Relaxed structures: Fm-3m Cu(100) on Pa-3 FeS2(100)

9 cells of Cu(100) on 2 of FeS2(100), with [01-1] along [011]; the film is strained by +0.7% and +0.7% in the plane and −0.9% along its normal. The learned potential PET-MAD placed the film on the substrate, for up to three pairs of terminations. DFT then relaxed up to 6 Å on each side of the interface, with the rest of the substrate held and the rest of the film rigid, and the same atoms of each slab alone.

The strained slab of Fm-3m Cu(100) alone (Cu63), relaxed in r2SCAN+rVV10:
63
Lattice="5.3892 5.3892 0 -5.3892 5.3892 0 0 0 24" pbc="T T F"
Cu -0.369 2.759 6.741
Cu -2.165 4.556 6.741
Cu 1.427 4.555 6.741
Cu -3.961 6.352 6.741
Cu -0.368 6.352 6.741
Cu 3.223 6.351 6.741
Cu -2.165 8.148 6.741
Cu 1.428 8.148 6.741
Cu -0.369 9.944 6.741
Cu -0.369 0.962 8.452
Cu -2.165 2.759 8.452
Cu 1.428 2.759 8.452
Cu -3.961 4.556 8.452
Cu -0.369 4.555 8.452
Cu 3.224 4.555 8.452
Cu -2.165 6.352 8.453
Cu 1.428 6.352 8.453
Cu -0.368 8.148 8.453
Cu -0.368 2.759 10.22
Cu -2.164 4.555 10.22
Cu 1.428 4.555 10.22
Cu -3.961 6.352 10.22
Cu -0.368 6.352 10.22
Cu 3.224 6.352 10.22
Cu -2.165 8.148 10.22
Cu 1.428 8.148 10.22
Cu -0.368 9.945 10.22
Cu -0.368 0.962 12.002
Cu -2.164 2.759 12.002
Cu 1.428 2.759 12.002
Cu -3.961 4.555 12.002
Cu -0.368 4.555 12.002
Cu 3.225 4.555 12.002
Cu -2.164 6.352 12.002
Cu 1.429 6.352 12.002
Cu -0.368 8.148 12.002
Cu -0.368 2.76 13.738
Cu -2.165 4.556 13.738
Cu 1.428 4.556 13.738
Cu -3.961 6.353 13.738
Cu -0.368 6.353 13.738
Cu 3.224 6.353 13.738
Cu -2.165 8.149 13.738
Cu 1.428 8.149 13.738
Cu -0.368 9.945 13.738
Cu -0.371 0.962 15.501
Cu -2.167 2.758 15.501
Cu 1.426 2.758 15.501
Cu -3.963 4.554 15.501
Cu -0.371 4.554 15.501
Cu 3.222 4.554 15.501
Cu -2.167 6.351 15.501
Cu 1.426 6.351 15.501
Cu -0.371 8.147 15.501
Cu -0.371 2.757 17.203
Cu -2.167 4.554 17.203
Cu 1.425 4.554 17.203
Cu -3.964 6.35 17.203
Cu -0.371 6.35 17.203
Cu 3.222 6.35 17.203
Cu -2.167 8.146 17.203
Cu 1.425 8.146 17.203
Cu -0.371 9.943 17.203
